Relaxed structures from a DFT study of these cases:
- methoxo(methyl)bis(methylcyclopentadienyl)hafnium adsorbed on Cu2O(100) with 5.6 bridging OH per nm² (a model of copper's native oxide)
- the reaction O-H* + Hf(MeCp)2Me(OMe) → O-Hf(MeCp)2Me* + MeOH (Hf(MeCp)2Me(OMe) = methoxo(methyl)bis(methylcyclopentadienyl)hafnium) on Cu2O(100) with 5.6 bridging OH per nm² (a model of copper's native oxide)
- the reaction O-H* + Hf(MeCp)2Me(OMe) → O-Hf(MeCp)2(OMe)* + CH4 (Hf(MeCp)2Me(OMe) = methoxo(methyl)bis(methylcyclopentadienyl)hafnium) on Cu2O(100) with 5.6 bridging OH per nm² (a model of copper's native oxide)
- the reaction Hf(MeCp)2Me(OMe) → Hf(MeCp)2(OMe)* + Me* (Hf(MeCp)2Me(OMe) = methoxo(methyl)bis(methylcyclopentadienyl)hafnium) on Cu2O(100) with 5.6 bridging OH per nm² (a model of copper's native oxide)

They can include metastable forms and reference structures, such as a clean host or a free molecule. Learned potentials proposed many of the starting structures, and made any amorphous part.

A slab (C14Cu64H36HfO41), relaxed in r2SCAN+rVV10 with the first 56 atoms held:
156
Lattice="11.9648 0 0 0 11.9648 0 0 0 32.5" pbc="T T F"
H 2.984 0.804 6.008
H 8.967 0.816 6.012
H 5.975 3.802 6.002
H 11.955 3.81 6.005
H 2.991 6.791 6.003
H 8.97 6.787 6
H -0.001 9.783 6.015
H 5.982 9.79 6.003
O 5.976 2.989 6.521
O 11.957 2.994 6.521
O 2.989 5.976 6.522
O 8.971 5.975 6.521
O 5.98 8.975 6.521
O 11.962 8.967 6.53
O 2.984 11.954 6.526
O 8.966 11.963 6.525
Cu 1.565 0.014 7.71
Cu 4.402 0.014 7.711
Cu 7.549 0.019 7.712
Cu 10.384 0.017 7.71
Cu 1.411 3.013 7.706
Cu 4.558 3.011 7.706
Cu 7.394 3.013 7.707
Cu 10.54 3.014 7.707
Cu 1.57 6.001 7.706
Cu 4.406 5.999 7.708
Cu 7.552 5.999 7.706
Cu 10.388 6.001 7.708
Cu 1.416 8.988 7.714
Cu 4.563 8.997 7.706
Cu 7.397 8.995 7.708
Cu 10.542 8.988 7.713
O 5.975 0.001 8.656
O 2.984 2.988 8.651
O 8.967 2.99 8.653
O 5.98 5.982 8.652
O 11.962 5.983 8.652
O 2.992 8.972 8.655
O 8.968 8.971 8.656
O 11.957 11.963 8.655
Cu 2.983 1.487 9.714
Cu 5.978 1.505 9.71
Cu 8.969 1.488 9.714
Cu 11.958 1.503 9.708
Cu 2.985 4.491 9.708
Cu 5.98 4.481 9.716
Cu 8.97 4.493 9.71
Cu 11.96 4.482 9.714
Cu 2.989 7.469 9.715
Cu 5.978 7.486 9.708
Cu 8.969 7.469 9.718
Cu 11.961 7.485 9.71
Cu 2.986 10.476 9.71
Cu 5.977 10.464 9.718
Cu 8.969 10.476 9.71
Cu 11.958 10.46 9.715
O 0.024 2.989 10.788
O 6.012 2.99 10.789
O 2.984 5.977 10.787
O 8.915 5.977 10.792
O 0.004 8.971 10.796
O 5.992 8.97 10.788
O 2.975 11.962 10.792
O 8.958 11.962 10.792
Cu 1.462 5.993 11.816
Cu 10.42 5.991 11.84
Cu 1.526 2.965 11.855
Cu 4.537 2.969 11.879
Cu 7.507 2.989 11.86
Cu 10.499 2.991 11.863
Cu 4.459 5.974 11.88
Cu 7.435 5.98 11.886
Cu 1.501 8.994 11.87
Cu 4.513 8.987 11.875
Cu 7.476 8.958 11.873
Cu 10.473 8.962 11.869
Cu 1.485 11.955 11.868
Cu 4.463 11.958 11.868
Cu 7.469 11.95 11.87
Cu 10.455 11.955 11.86
O 3.032 2.935 12.924
O 9.004 2.99 12.932
O 11.93 6.008 12.88
O 8.975 8.95 12.938
O 3.013 9.027 12.928
O 5.962 11.95 12.928
O 11.951 11.954 12.931
O 5.941 5.973 12.961
Cu 11.929 4.413 13.8
Cu 2.848 4.519 13.824
Cu 2.864 7.453 13.849
Cu 2.933 1.387 13.899
Cu 9.025 1.409 13.867
Cu 6.105 1.549 13.87
Cu 0.015 1.572 13.861
Cu 6.113 4.385 13.866
Cu 9.025 4.561 13.89
Cu 8.997 7.383 13.9
Cu 6.019 7.557 13.887
Cu 11.917 7.569 13.856
Cu 6.022 10.388 13.889
Cu 11.928 10.383 13.883
Cu 8.999 10.531 13.872
Cu 2.942 10.563 13.922
O 2.577 5.98 14.884
O 0.003 3.012 15.023
O 2.795 0 15.112
O 6.225 2.965 15.055
O 8.979 5.967 15.092
O 6.026 8.975 15.076
O 11.847 8.968 15.069
O 9.002 11.955 15.055
H 7.112 2.953 15.441
H 0.862 3.076 15.463
H 9.779 5.975 15.634
H 0.675 8.954 15.619
H 6.854 8.977 15.574
H 9.826 11.941 15.558
H 3.526 0.023 15.742
H 3.015 5.917 15.767
H 0.643 5.561 16.227
H 4.214 2.729 16.365
H 5.464 5.056 16.427
H 5.159 6.805 16.5
H 1.691 1.896 16.876
H 2.069 7.797 16.931
C 5.036 5.859 17.04
C 3.772 2.56 17.34
C 0.576 5.476 17.305
O 3.664 5.632 17.283
C 2.435 2.171 17.609
H 11.667 3.453 17.6
H 6.345 3.349 17.8
H 0.732 8.554 17.826
C 1.541 7.819 17.887
C 0.1 4.358 18.033
H 5.594 5.92 17.98
C 0.997 6.47 18.225
Hf 2.576 4.494 18.485
C 4.45 2.721 18.568
H 2.246 8.167 18.644
C 5.902 3.024 18.741
C 2.288 2.076 19.017
H 6.435 2.128 19.069
C 0.239 4.649 19.408
H 1.39 1.789 19.542
H 6.08 3.798 19.49
C 0.792 5.947 19.523
C 3.52 2.432 19.603
H 11.941 3.998 20.229
C 3.543 5.326 20.338
H 3.497 6.42 20.313
H 4.601 5.049 20.395
H 1.022 6.456 20.447
H 3.732 2.471 20.661
H 3.081 5.008 21.279

A slab (C13Cu64H32HfO40), relaxed in r2SCAN+rVV10 with the first 56 atoms held:
150
Lattice="11.9648 0 0 0 11.9648 0 0 0 32.5" pbc="T T F"
H 2.984 0.804 6.008
H 8.967 0.816 6.012
H 5.975 3.802 6.002
H 11.955 3.81 6.005
H 2.991 6.791 6.003
H 8.97 6.787 6
H -0.001 9.783 6.015
H 5.982 9.79 6.003
O 5.976 2.989 6.521
O 11.957 2.994 6.521
O 2.989 5.976 6.522
O 8.971 5.975 6.521
O 5.98 8.975 6.521
O 11.962 8.967 6.53
O 2.984 11.954 6.526
O 8.966 11.963 6.525
Cu 1.565 0.014 7.71
Cu 4.402 0.014 7.711
Cu 7.549 0.019 7.712
Cu 10.384 0.017 7.71
Cu 1.411 3.013 7.706
Cu 4.558 3.011 7.706
Cu 7.394 3.013 7.707
Cu 10.54 3.014 7.707
Cu 1.57 6.001 7.706
Cu 4.406 5.999 7.708
Cu 7.552 5.999 7.706
Cu 10.388 6.001 7.708
Cu 1.416 8.988 7.714
Cu 4.563 8.997 7.706
Cu 7.397 8.995 7.708
Cu 10.542 8.988 7.713
O 5.975 0.001 8.656
O 2.984 2.988 8.651
O 8.967 2.99 8.653
O 5.98 5.982 8.652
O 11.962 5.983 8.652
O 2.992 8.972 8.655
O 8.968 8.971 8.656
O 11.957 11.963 8.655
Cu 2.983 1.487 9.714
Cu 5.978 1.505 9.71
Cu 8.969 1.488 9.714
Cu 11.958 1.503 9.708
Cu 2.985 4.491 9.708
Cu 5.98 4.481 9.716
Cu 8.97 4.493 9.71
Cu 11.96 4.482 9.714
Cu 2.989 7.469 9.715
Cu 5.978 7.486 9.708
Cu 8.969 7.469 9.718
Cu 11.961 7.485 9.71
Cu 2.986 10.476 9.71
Cu 5.977 10.464 9.718
Cu 8.969 10.476 9.71
Cu 11.958 10.46 9.715
O 9.014 0 10.796
O 6.013 2.991 10.788
O 11.944 2.989 10.771
O 2.901 5.977 10.789
O 9.02 5.976 10.798
O 0.016 8.969 10.801
O 6.044 8.971 10.786
O 2.86 11.962 10.787
Cu 4.395 0.015 11.796
Cu 7.455 0.029 11.779
Cu 1.472 3.001 11.826
Cu 4.489 3 11.818
Cu 4.435 5.983 11.803
Cu 7.48 5.976 11.808
Cu 4.53 8.979 11.829
Cu 7.517 2.992 11.853
Cu 10.496 2.991 11.881
Cu 1.441 6.041 11.921
Cu 10.467 6.058 11.94
Cu 1.511 8.962 11.882
Cu 7.553 8.951 11.851
Cu 10.506 8.955 11.895
Cu 1.406 11.868 11.925
Cu 10.447 11.848 11.954
O 5.926 0.05 12.808
O 5.955 5.976 12.84
O 2.976 3.013 12.864
O 9.014 2.997 12.941
O 3.044 8.983 12.906
O 11.939 6.131 13.042
O 9.027 8.961 12.976
O 11.915 11.743 13.063
Cu 8.625 10.62 13.72
Cu 3.016 1.449 13.82
Cu 0.116 1.462 13.8
Cu 5.898 1.607 13.796
Cu 5.925 4.401 13.801
Cu 0.107 4.474 13.832
Cu 3.077 4.571 13.827
Cu 3.123 7.392 13.837
Cu 8.716 7.358 13.838
Cu 5.979 7.563 13.783
Cu 5.943 10.436 13.764
Cu 3.079 10.583 13.832
Cu 8.727 1.447 13.867
Cu 8.717 4.559 13.852
Cu 0.385 7.636 14.054
Cu 0.384 10.234 14.063
O 0.141 2.957 14.891
O 5.968 9.007 14.947
O 8.316 0.03 14.961
O 3.094 0.053 15.023
O 5.825 3.002 15.018
O 3.241 5.966 15.028
O 8.409 5.955 15.024
H 0.953 2.957 15.412
H 4.137 5.938 15.391
O 0.636 8.933 15.353
H 9.835 9.709 15.359
H 3.955 0.088 15.462
H 6.786 9.032 15.462
H 6.624 2.992 15.559
H 9.113 5.907 15.687
H 10.789 6.324 15.676
H 8.913 11.896 15.713
H 11.384 11.885 15.774
H 3.489 8.818 15.948
C 9.916 9.636 16.437
H 0.185 5.615 16.515
C 11.306 6.301 16.643
H 3.126 10.342 16.763
H 8.869 7.723 16.868
C 3.416 9.304 16.924
C 11.275 11.825 16.862
H 2.51 6.514 17.081
H 10.681 0.725 17.178
Hf 0.006 8.414 17.161
C 9.443 8.565 17.223
C 10.632 10.537 17.271
H 0.308 11.946 17.29
H 10.633 5.854 17.386
H 4.42 9.289 17.358
C 2.139 7.23 17.8
C 2.447 8.605 17.808
C 9.862 8.79 18.555
C 10.582 10.003 18.582
C 1.667 9.205 18.832
C 1.22 6.968 18.852
H 0.793 6.007 19.093
H 1.686 10.254 19.097
H 9.673 8.141 19.397
C 0.946 8.181 19.503
H 11.034 10.453 19.453
H 0.272 8.318 20.335

A slab (C13Cu64H32HfO40), relaxed in r2SCAN+rVV10 with the first 56 atoms held:
150
Lattice="11.9648 0 0 0 11.9648 0 0 0 32.5" pbc="T T F"
H 2.984 0.804 6.008
H 8.967 0.816 6.012
H 5.975 3.802 6.002
H 11.955 3.81 6.005
H 2.991 6.791 6.003
H 8.97 6.787 6
H -0.001 9.783 6.015
H 5.982 9.79 6.003
O 5.976 2.989 6.521
O 11.957 2.994 6.521
O 2.989 5.976 6.522
O 8.971 5.975 6.521
O 5.98 8.975 6.521
O 11.962 8.967 6.53
O 2.984 11.954 6.526
O 8.966 11.963 6.525
Cu 1.565 0.014 7.71
Cu 4.402 0.014 7.711
Cu 7.549 0.019 7.712
Cu 10.384 0.017 7.71
Cu 1.411 3.013 7.706
Cu 4.558 3.011 7.706
Cu 7.394 3.013 7.707
Cu 10.54 3.014 7.707
Cu 1.57 6.001 7.706
Cu 4.406 5.999 7.708
Cu 7.552 5.999 7.706
Cu 10.388 6.001 7.708
Cu 1.416 8.988 7.714
Cu 4.563 8.997 7.706
Cu 7.397 8.995 7.708
Cu 10.542 8.988 7.713
O 5.975 0.001 8.656
O 2.984 2.988 8.651
O 8.967 2.99 8.653
O 5.98 5.982 8.652
O 11.962 5.983 8.652
O 2.992 8.972 8.655
O 8.968 8.971 8.656
O 11.957 11.963 8.655
Cu 2.983 1.487 9.714
Cu 5.978 1.505 9.71
Cu 8.969 1.488 9.714
Cu 11.958 1.503 9.708
Cu 2.985 4.491 9.708
Cu 5.98 4.481 9.716
Cu 8.97 4.493 9.71
Cu 11.96 4.482 9.714
Cu 2.989 7.469 9.715
Cu 5.978 7.486 9.708
Cu 8.969 7.469 9.718
Cu 11.961 7.485 9.71
Cu 2.986 10.476 9.71
Cu 5.977 10.464 9.718
Cu 8.969 10.476 9.71
Cu 11.958 10.46 9.715
O 5.975 2.99 10.791
O 11.952 2.991 10.775
O 2.884 5.975 10.786
O 9.035 5.977 10.799
O 6.057 8.971 10.786
O 11.958 8.97 10.796
O 2.904 11.962 10.788
O 9.008 11.963 10.796
Cu 7.468 0.005 11.803
Cu 4.456 2.97 11.837
Cu 7.484 2.987 11.849
Cu 4.423 5.957 11.791
Cu 7.484 5.96 11.791
Cu 4.533 8.963 11.814
Cu 4.432 11.962 11.808
Cu 1.456 2.971 11.863
Cu 10.483 2.984 11.86
Cu 1.435 6.036 11.931
Cu 10.476 6.066 11.948
Cu 1.495 8.968 11.861
Cu 7.555 8.973 11.866
Cu 10.508 8.978 11.921
Cu 1.444 11.912 11.914
Cu 10.463 11.893 11.925
O 5.951 0.014 12.842
O 5.953 5.938 12.809
O 2.951 2.945 12.905
O 8.995 2.98 12.918
O 3.031 8.956 12.869
O 9.027 8.983 12.997
O 11.937 11.837 13.024
O 11.943 6.144 13.063
Cu 0.006 1.522 13.837
Cu 5.905 1.584 13.81
Cu 5.907 4.379 13.794
Cu 3.055 4.516 13.838
Cu 3.096 7.364 13.797
Cu 8.693 7.37 13.825
Cu 5.95 7.52 13.757
Cu 5.95 10.388 13.776
Cu 3.097 10.532 13.823
Cu 3.056 1.385 13.861
Cu 8.717 1.437 13.861
Cu 8.754 4.529 13.862
Cu 11.954 4.503 13.882
Cu 8.689 10.574 13.855
Cu 0.32 10.291 13.988
Cu 0.307 7.657 14.078
O 5.942 8.947 14.947
O 8.325 0.036 14.988
O 5.815 2.989 15.02
O 11.945 2.997 14.954
O 3.163 5.946 14.994
O 8.371 5.94 14.97
O 3.178 11.932 15.039
O 0.486 9.015 15.307
H 4.017 5.931 15.445
H 6.772 8.934 15.44
H 4.053 11.951 15.447
H 11.122 2.984 15.458
H 6.611 2.994 15.567
H 8.986 6.033 15.714
H 10.952 11.526 15.652
H 8.885 0.029 15.775
H 3.287 8.749 15.833
H 9.672 7.82 16.133
H 10.788 6.487 16.527
H 1.561 0.242 16.639
H 1.819 6.46 16.705
H 8.997 9.967 16.663
C 10.858 11.194 16.68
C 10.335 7.412 16.907
C 3.473 8.893 16.902
H 4.416 8.388 17.126
H 3.618 9.962 17.072
Hf 11.941 8.972 17.217
C 9.836 10.374 17.209
C 1.662 7.138 17.532
C 1.038 0.382 17.587
H 0.746 1.436 17.64
C 2.361 8.354 17.732
C 11.803 11.464 17.705
H 9.727 7.172 17.785
H 1.746 0.197 18.396
C 0.729 6.985 18.587
C 10.131 10.142 18.574
H 0.046 6.159 18.71
C 1.828 8.958 18.897
C 11.324 10.826 18.877
H 9.549 9.537 19.253
H 2.16 9.899 19.312
C 0.832 8.105 19.434
H 11.816 10.846 19.838
H 0.238 8.292 20.317

A slab (Cu64H16O40), relaxed in r2SCAN+rVV10 with the first 56 atoms held:
120
Lattice="11.9648 0 0 0 11.9648 0 0 0 32.5" pbc="T T F"
H 2.984 0.804 6.008
H 8.967 0.816 6.012
H 5.975 3.802 6.002
H 11.955 3.81 6.005
H 2.991 6.791 6.003
H 8.97 6.787 6
H -0.001 9.783 6.015
H 5.982 9.79 6.003
O 5.976 2.989 6.521
O 11.957 2.994 6.521
O 2.989 5.976 6.522
O 8.971 5.975 6.521
O 5.98 8.975 6.521
O 11.962 8.967 6.53
O 2.984 11.954 6.526
O 8.966 11.963 6.525
Cu 1.565 0.014 7.71
Cu 4.402 0.014 7.711
Cu 7.549 0.019 7.712
Cu 10.384 0.017 7.71
Cu 1.411 3.013 7.706
Cu 4.558 3.011 7.706
Cu 7.394 3.013 7.707
Cu 10.54 3.014 7.707
Cu 1.57 6.001 7.706
Cu 4.406 5.999 7.708
Cu 7.552 5.999 7.706
Cu 10.388 6.001 7.708
Cu 1.416 8.988 7.714
Cu 4.563 8.997 7.706
Cu 7.397 8.995 7.708
Cu 10.542 8.988 7.713
O 5.975 0.001 8.656
O 2.984 2.988 8.651
O 8.967 2.99 8.653
O 5.98 5.982 8.652
O 11.962 5.983 8.652
O 2.992 8.972 8.655
O 8.968 8.971 8.656
O 11.957 11.963 8.655
Cu 2.983 1.487 9.714
Cu 5.978 1.505 9.71
Cu 8.969 1.488 9.714
Cu 11.958 1.503 9.708
Cu 2.985 4.491 9.708
Cu 5.98 4.481 9.716
Cu 8.97 4.493 9.71
Cu 11.96 4.482 9.714
Cu 2.989 7.469 9.715
Cu 5.978 7.486 9.708
Cu 8.969 7.469 9.718
Cu 11.961 7.485 9.71
Cu 2.986 10.476 9.71
Cu 5.977 10.464 9.718
Cu 8.969 10.476 9.71
Cu 11.958 10.46 9.715
O 0.003 2.989 10.789
O 5.978 2.99 10.789
O 2.996 5.978 10.788
O 8.956 5.978 10.794
O 5.971 8.971 10.79
O 11.951 8.969 10.794
O 2.984 11.962 10.79
O 8.986 11.962 10.791
Cu 1.498 2.984 11.858
Cu 4.493 2.994 11.87
Cu 7.472 2.984 11.86
Cu 10.48 2.982 11.866
Cu 1.5 5.976 11.856
Cu 4.479 5.979 11.874
Cu 7.468 5.975 11.874
Cu 10.455 5.962 11.858
Cu 1.475 8.975 11.871
Cu 4.48 8.974 11.865
Cu 7.457 8.965 11.873
Cu 10.453 8.963 11.86
Cu 1.504 11.954 11.879
Cu 4.483 11.961 11.856
Cu 7.493 11.96 11.86
Cu 10.478 11.958 11.866
O 2.993 2.994 12.929
O 8.975 2.979 12.92
O 5.973 5.977 12.943
O 11.96 5.957 12.915
O 2.978 8.99 12.925
O 8.958 8.963 12.935
O 0.006 11.946 12.942
O 5.989 11.96 12.911
Cu 3.02 1.425 13.878
Cu 8.991 1.406 13.866
Cu 0.019 1.563 13.873
Cu 5.999 1.56 13.869
Cu 0.04 4.392 13.876
Cu 5.989 4.403 13.885
Cu 2.972 4.564 13.88
Cu 8.969 4.553 13.863
Cu 2.985 7.417 13.867
Cu 8.983 7.386 13.879
Cu 11.925 7.527 13.865
Cu 5.965 7.553 13.883
Cu 5.986 10.397 13.87
Cu 11.929 10.366 13.879
Cu 8.997 10.537 13.882
Cu 3.006 10.555 13.881
O 3.027 5.995 15.042
O 2.98 0.011 15.061
O 0.012 2.977 15.067
O 5.953 2.973 15.053
O 8.962 5.963 15.061
O 11.912 8.939 15.059
O 5.921 8.982 15.052
O 8.989 11.96 15.065
H 11.069 8.938 15.53
H 3.781 0.003 15.599
H 9.816 0.021 15.562
H 0.835 2.948 15.571
H 6.745 2.977 15.604
H 9.784 5.933 15.566
H 2.246 6.023 15.607
H 6.703 8.972 15.616

A slab (C13Cu64H32HfO41), relaxed in r2SCAN+rVV10 with the first 56 atoms held:
151
Lattice="11.9648 0 0 0 11.9648 0 0 0 32.5" pbc="T T F"
H 2.984 0.804 6.008
H 8.967 0.816 6.012
H 5.975 3.802 6.002
H 11.955 3.81 6.005
H 2.991 6.791 6.003
H 8.97 6.787 6
H -0.001 9.783 6.015
H 5.982 9.79 6.003
O 5.976 2.989 6.521
O 11.957 2.994 6.521
O 2.989 5.976 6.522
O 8.971 5.975 6.521
O 5.98 8.975 6.521
O 11.962 8.967 6.53
O 2.984 11.954 6.526
O 8.966 11.963 6.525
Cu 1.565 0.014 7.71
Cu 4.402 0.014 7.711
Cu 7.549 0.019 7.712
Cu 10.384 0.017 7.71
Cu 1.411 3.013 7.706
Cu 4.558 3.011 7.706
Cu 7.394 3.013 7.707
Cu 10.54 3.014 7.707
Cu 1.57 6.001 7.706
Cu 4.406 5.999 7.708
Cu 7.552 5.999 7.706
Cu 10.388 6.001 7.708
Cu 1.416 8.988 7.714
Cu 4.563 8.997 7.706
Cu 7.397 8.995 7.708
Cu 10.542 8.988 7.713
O 5.975 0.001 8.656
O 2.984 2.988 8.651
O 8.967 2.99 8.653
O 5.98 5.982 8.652
O 11.962 5.983 8.652
O 2.992 8.972 8.655
O 8.968 8.971 8.656
O 11.957 11.963 8.655
Cu 2.983 1.487 9.714
Cu 5.978 1.505 9.71
Cu 8.969 1.488 9.714
Cu 11.958 1.503 9.708
Cu 2.985 4.491 9.708
Cu 5.98 4.481 9.716
Cu 8.97 4.493 9.71
Cu 11.96 4.482 9.714
Cu 2.989 7.469 9.715
Cu 5.978 7.486 9.708
Cu 8.969 7.469 9.718
Cu 11.961 7.485 9.71
Cu 2.986 10.476 9.71
Cu 5.977 10.464 9.718
Cu 8.969 10.476 9.71
Cu 11.958 10.46 9.715
O 2.967 -0.001 10.794
O 0.007 2.991 10.774
O 5.953 2.99 10.792
O 2.913 5.976 10.785
O 8.978 5.976 10.8
O 6.052 8.971 10.789
O 11.954 8.969 10.795
O 9.004 11.961 10.791
Cu 4.484 0.002 11.836
Cu 7.466 2.965 11.841
Cu 10.486 2.974 11.843
Cu 4.431 5.977 11.816
Cu 7.442 5.96 11.819
Cu 4.542 9.008 11.835
Cu 7.503 11.96 11.847
Cu 1.483 2.953 11.862
Cu 4.461 2.977 11.876
Cu 10.445 6.048 11.913
Cu 1.432 6.053 11.88
Cu 10.512 8.947 11.934
Cu 1.485 9.008 11.867
Cu 7.54 8.956 11.881
Cu 1.489 11.903 11.892
Cu 10.48 11.878 11.884
O 5.995 0.006 12.892
O 2.96 2.934 12.947
O 8.986 2.936 12.887
O 5.928 5.962 12.869
O 3.026 9.082 12.868
O 11.93 6.14 12.995
O 9.016 8.922 12.998
O 11.963 11.801 12.965
Cu 11.938 1.515 13.73
Cu 0.048 4.453 13.745
Cu 5.983 1.575 13.85
Cu 5.915 4.392 13.835
Cu 8.75 4.488 13.83
Cu 3.059 7.477 13.759
Cu 5.969 7.544 13.817
Cu 6.04 10.394 13.835
Cu 3.114 1.383 13.909
Cu 8.917 1.378 13.855
Cu 2.963 4.521 13.865
Cu 8.729 7.322 13.86
Cu 8.918 10.507 13.917
Cu 3.142 10.594 13.9
Cu 0.246 7.706 13.973
Cu 0.163 10.262 13.99
O 11.922 2.979 14.87
O 3.177 6.024 14.877
O 5.891 2.982 15.042
O 8.426 5.882 14.988
O 6.042 8.968 15.013
O 3.263 0.003 15.14
O 8.788 11.95 15.07
O 0.315 8.996 15.319
H 0.756 2.945 15.412
H 4.164 0.031 15.49
H 11.293 5.994 15.519
H 6.893 8.941 15.47
H 6.693 3.018 15.578
H 9.544 0.019 15.668
H 9.043 5.867 15.732
H 2.647 6.22 15.67
H 11.472 11.556 15.769
H 1.061 0.377 16.018
H 3.76 8.773 16.157
H 9.575 7.868 16.449
C 0.165 0.03 16.534
H 1.457 4.705 16.524
C 11.216 6.345 16.542
H 4.347 7.24 16.802
H 11.615 0.897 16.96
C 10.294 7.312 17.038
C 3.645 8.058 16.981
O 2.328 7.551 17.052
Hf 0.554 8.433 17.201
H 2.702 10.791 17.312
C 1.11 4.848 17.55
C 0.048 5.89 17.614
C 0.519 11.004 17.582
H 0.725 3.888 17.909
H 3.927 8.563 17.912
C 1.817 10.532 17.874
H 1.973 5.12 18.158
C 10.523 7.444 18.421
C 11.594 10.405 18.506
H 10.527 10.572 18.548
C 11.602 6.596 18.77
C 1.74 9.697 19.02
H 9.984 8.096 19.089
C 0.394 9.63 19.417
H 2.563 9.183 19.493
H 0.068 6.484 19.754
H 0.009 9.07 20.254

A slab (C13Cu64H32HfO41), relaxed in r2SCAN+rVV10 with the first 56 atoms held:
151
Lattice="11.9648 0 0 0 11.9648 0 0 0 32.5" pbc="T T F"
H 2.984 0.804 6.008
H 8.967 0.816 6.012
H 5.975 3.802 6.002
H 11.955 3.81 6.005
H 2.991 6.791 6.003
H 8.97 6.787 6
H -0.001 9.783 6.015
H 5.982 9.79 6.003
O 5.976 2.989 6.521
O 11.957 2.994 6.521
O 2.989 5.976 6.522
O 8.971 5.975 6.521
O 5.98 8.975 6.521
O 11.962 8.967 6.53
O 2.984 11.954 6.526
O 8.966 11.963 6.525
Cu 1.565 0.014 7.71
Cu 4.402 0.014 7.711
Cu 7.549 0.019 7.712
Cu 10.384 0.017 7.71
Cu 1.411 3.013 7.706
Cu 4.558 3.011 7.706
Cu 7.394 3.013 7.707
Cu 10.54 3.014 7.707
Cu 1.57 6.001 7.706
Cu 4.406 5.999 7.708
Cu 7.552 5.999 7.706
Cu 10.388 6.001 7.708
Cu 1.416 8.988 7.714
Cu 4.563 8.997 7.706
Cu 7.397 8.995 7.708
Cu 10.542 8.988 7.713
O 5.975 0.001 8.656
O 2.984 2.988 8.651
O 8.967 2.99 8.653
O 5.98 5.982 8.652
O 11.962 5.983 8.652
O 2.992 8.972 8.655
O 8.968 8.971 8.656
O 11.957 11.963 8.655
Cu 2.983 1.487 9.714
Cu 5.978 1.505 9.71
Cu 8.969 1.488 9.714
Cu 11.958 1.503 9.708
Cu 2.985 4.491 9.708
Cu 5.98 4.481 9.716
Cu 8.97 4.493 9.71
Cu 11.96 4.482 9.714
Cu 2.989 7.469 9.715
Cu 5.978 7.486 9.708
Cu 8.969 7.469 9.718
Cu 11.961 7.485 9.71
Cu 2.986 10.476 9.71
Cu 5.977 10.464 9.718
Cu 8.969 10.476 9.71
Cu 11.958 10.46 9.715
O 2.959 0 10.795
O 5.969 2.99 10.791
O 11.958 2.989 10.78
O 2.921 5.977 10.786
O 8.972 5.976 10.8
O 6.041 8.971 10.786
O 11.954 8.97 10.793
O 9.026 11.962 10.788
Cu 4.488 0.008 11.825
Cu 7.522 0.003 11.839
Cu 7.476 2.99 11.847
Cu 4.437 5.98 11.821
Cu 7.442 5.967 11.828
Cu 1.494 9.004 11.85
Cu 4.532 9.006 11.831
Cu 1.476 2.973 11.855
Cu 4.472 2.992 11.863
Cu 10.486 3.003 11.867
Cu 1.435 6.017 11.878
Cu 10.437 6.014 11.914
Cu 10.507 8.933 11.92
Cu 7.529 8.952 11.875
Cu 1.49 11.931 11.907
Cu 10.495 11.91 11.892
O 6.007 0.015 12.871
O 2.964 2.97 12.922
O 8.985 2.994 12.909
O 5.931 5.973 12.881
O 3.021 9.07 12.868
O 11.926 6.062 12.989
O 9.01 8.908 12.98
O 0.002 11.865 12.995
Cu 8.957 1.412 13.834
Cu 5.997 1.578 13.837
Cu 0.087 4.419 13.822
Cu 5.926 4.399 13.838
Cu 3.075 7.474 13.773
Cu 5.946 7.559 13.822
Cu 6.027 10.41 13.826
Cu 3.102 1.416 13.877
Cu 0.032 1.515 13.865
Cu 2.97 4.542 13.865
Cu 8.751 4.533 13.873
Cu 8.725 7.325 13.871
Cu 0.258 7.65 13.912
Cu 8.958 10.507 13.876
Cu 3.143 10.599 13.873
Cu 0.187 10.32 13.982
O 3.193 6.026 14.9
O 0.057 2.976 14.996
O 5.906 2.98 15.034
O 8.421 5.919 15.041
O 5.98 8.992 15.012
O 8.93 11.959 15.02
O 3.251 0.028 15.087
O 0.417 8.973 15.194
H 9.759 0.017 15.513
H 4.141 0.067 15.463
H 0.884 2.958 15.496
H 6.807 8.958 15.509
H 6.707 3.015 15.572
H 11.263 6.055 15.651
H 2.626 6.229 15.666
H 9.048 5.93 15.777
H 1.038 11.591 16.218
H 9.664 8.148 16.262
H 4.217 8.17 16.516
C 11.161 6.525 16.624
H 1.365 4.84 16.915
C 10.309 7.618 16.952
O 2.333 7.489 17.058
Hf 0.673 8.561 17.119
H 3.199 10.419 17.219
H 9.963 10.75 17.171
C 1.076 11.057 17.157
C 3.713 7.622 17.319
H 4.172 6.631 17.386
H 10.562 0.412 17.522
C 2.227 10.441 17.686
C 11.872 6.143 17.781
C 0.881 5.019 17.877
C 10.555 11.342 17.876
C 11.953 10.83 18.035
H 0.372 4.096 18.168
C 10.503 7.914 18.313
H 3.887 8.147 18.264
H 1.661 5.227 18.61
C 11.49 7.024 18.818
H 10.022 11.33 18.828
H 9.995 8.686 18.869
C 1.866 9.839 18.919
C 0.497 10.09 19.136
H 2.516 9.278 19.574
H 11.871 7.004 19.829
H 11.887 9.77 19.992
